Relaxed structures: In0.125Al0.375Ga0.5As0.1875Sb0.8125/In0.1875Al0.8125As0.125Sb0.875 on In0.3125Ga0.6875Sb(001)

Each layer is strained to the substrate's lattice, and an alloy is one quasirandom cell.

Bulk In0.125Al0.375Ga0.5As0.1875Sb0.8125, strained in its (001) plane (6 Al, 3 As, 8 Ga, 2 In and 13 Sb atoms), relaxed in r2SCAN+rVV10:
32
Lattice="8.8247 0 0 0 8.8247 0 0 0 11.8965" pbc="T T T"
Al 8.817 0.125 0.64
Al 4.438 0.028 0.748
Ga 8.8 4.329 0.674
Al 4.449 4.393 0.763
Sb 2.174 4.461 2.157
Sb 2.18 8.768 2.156
Sb 6.664 0.049 2.27
Sb 6.667 4.364 2.261
Ga 2.176 6.612 3.693
Ga 6.646 6.597 3.725
In 2.102 2.202 3.803
Ga 6.726 2.227 3.834
Sb 0.017 6.602 5.235
Sb 4.389 6.584 5.22
Sb 4.498 2.218 5.272
As 8.738 2.217 5.299
Ga 8.792 0.087 6.621
Al 4.432 0.004 6.718
Ga 0.047 4.317 6.692
Ga 4.333 4.38 6.779
Sb 2.158 0.116 8.111
As 2.161 4.281 8.094
Sb 6.657 0.017 8.207
Sb 6.635 4.398 8.192
Al 2.093 2.314 9.649
In 2.183 6.512 9.551
Ga 6.649 6.61 9.635
Al 6.734 2.22 9.754
As 0.021 2.244 11.126
Sb 4.393 2.225 11.11
Sb 4.501 6.61 11.169
Sb 8.746 6.609 11.189

Bulk In0.1875Al0.8125As0.125Sb0.875, strained in its (001) plane (13 Al, 2 As, 3 In and 14 Sb atoms), relaxed in r2SCAN+rVV10:
32
Lattice="8.8247 0 0 0 8.8247 0 0 0 12.1912" pbc="T T T"
Al 4.42 4.414 0.764
Al 8.817 4.399 0.794
Al 4.517 0.003 0.866
In 8.728 0.018 0.873
Sb 2.224 4.394 2.275
Sb 6.599 4.404 2.289
Sb 2.306 0.022 2.385
As 6.506 0.028 2.395
Al 6.587 6.702 3.707
Al 6.499 2.149 3.79
Al 2.217 6.588 3.79
Al 2.326 2.244 3.874
As 4.433 2.288 5.239
Sb 8.807 2.269 5.217
Sb 8.795 6.553 5.227
Sb 4.427 6.538 5.261
Al 4.431 4.299 6.734
In 0.002 0.004 6.848
In 4.412 0.094 6.773
Al 8.808 4.402 6.821
Sb 2.239 4.39 8.323
Sb 6.588 4.389 8.326
Sb 2.227 0.01 8.506
Sb 6.6 0.009 8.504
Al 2.228 2.234 9.948
Al 6.604 2.247 9.926
Al 2.243 6.583 9.925
Al 6.589 6.569 9.903
Sb 8.813 2.284 11.404
Sb 8.813 6.543 11.405
Sb 4.433 2.196 11.483
Sb 4.433 6.631 11.482

A superlattice of the two layers (29 Al, 8 As, 12 Ga, 7 In and 40 Sb atoms), relaxed in r2SCAN:
96
Lattice="8.8247 0 0 0 8.8247 0 0 0 36.1366" pbc="T T T"
Al 4.46 4.285 0.615
Ga 8.777 4.427 0.629
Al 4.447 0.108 0.659
Al 8.795 8.806 0.71
Sb 2.196 4.454 2.064
Sb 2.217 8.765 2.129
Sb 6.634 4.379 2.199
Sb 6.617 0.025 2.266
Ga 2.23 6.592 3.643
Ga 6.593 6.581 3.713
In 2.097 2.215 3.75
Ga 6.728 2.236 3.784
Sb 4.495 2.228 5.234
Sb 0.023 6.594 5.156
Sb 4.382 6.577 5.239
As 8.737 2.221 5.258
Ga 8.792 0.08 6.575
Al 4.43 0.018 6.699
Ga 0.046 4.324 6.654
Ga 4.329 4.37 6.772
Sb 2.151 0.117 8.085
As 2.152 4.282 8.073
Sb 6.663 0.017 8.186
Sb 6.641 4.399 8.174
In 2.179 6.515 9.533
Al 2.086 2.317 9.625
Ga 6.653 6.608 9.628
Al 6.739 2.224 9.738
Sb 4.386 2.233 11.088
As 0.028 2.256 11.116
Sb 4.492 6.616 11.156
Sb 8.754 6.606 11.189
Al 0.002 0.137 12.514
Al 4.426 0.039 12.628
Ga 8.808 4.328 12.592
Al 4.434 4.398 12.649
Sb 6.669 0.071 14.115
Sb 2.187 4.468 14.101
Sb 2.172 8.788 14.059
Sb 6.647 4.369 14.151
Ga 2.181 6.65 15.622
Ga 6.652 6.637 15.566
Ga 6.701 2.215 15.719
In 2.127 2.194 15.752
Sb 8.802 6.574 17.13
Sb 4.444 6.668 17.099
Sb 4.527 2.173 17.247
As 8.707 2.265 17.188
Al 8.784 4.304 18.581
Al 4.439 4.449 18.607
In 8.711 0.097 18.738
Al 4.543 8.805 18.767
Sb 2.204 4.378 20.076
Sb 6.609 4.416 20.143
Sb 2.299 0.032 20.236
As 6.517 0.027 20.296
Al 2.195 6.574 21.613
Al 6.609 6.697 21.585
Al 6.491 2.163 21.659
Al 2.333 2.255 21.723
As 4.427 2.292 23.109
Sb 8.811 2.276 23.075
Sb 4.412 6.532 23.095
Sb 8.808 6.549 23.105
In 4.407 0.082 24.633
Al 4.426 4.306 24.596
In 0.008 0.01 24.716
Al 8.812 4.398 24.691
Sb 2.239 4.39 26.192
Sb 6.587 4.391 26.188
Sb 2.228 0.009 26.384
Sb 6.6 0.006 26.374
Al 2.229 2.24 27.82
Al 6.603 2.251 27.798
Al 2.242 6.575 27.802
Al 6.592 6.561 27.78
Sb 8.816 2.296 29.282
Sb 8.816 6.524 29.29
Sb 4.43 2.206 29.357
Sb 4.433 6.614 29.359
Al 4.515 0.001 30.908
In 8.738 0.016 30.92
Al 0 4.392 30.9
Al 4.418 4.407 30.86
Sb 2.312 0.012 32.433
As 6.505 0.027 32.42
Sb 2.234 4.387 32.406
Sb 6.597 4.39 32.39
Al 6.578 6.724 33.751
Al 6.498 2.108 33.865
Al 2.238 6.612 33.893
Al 2.338 2.199 33.97
Sb 8.802 2.177 35.315
Sb 8.775 6.644 35.278
As 4.449 2.181 35.351
Sb 4.463 6.624 35.375
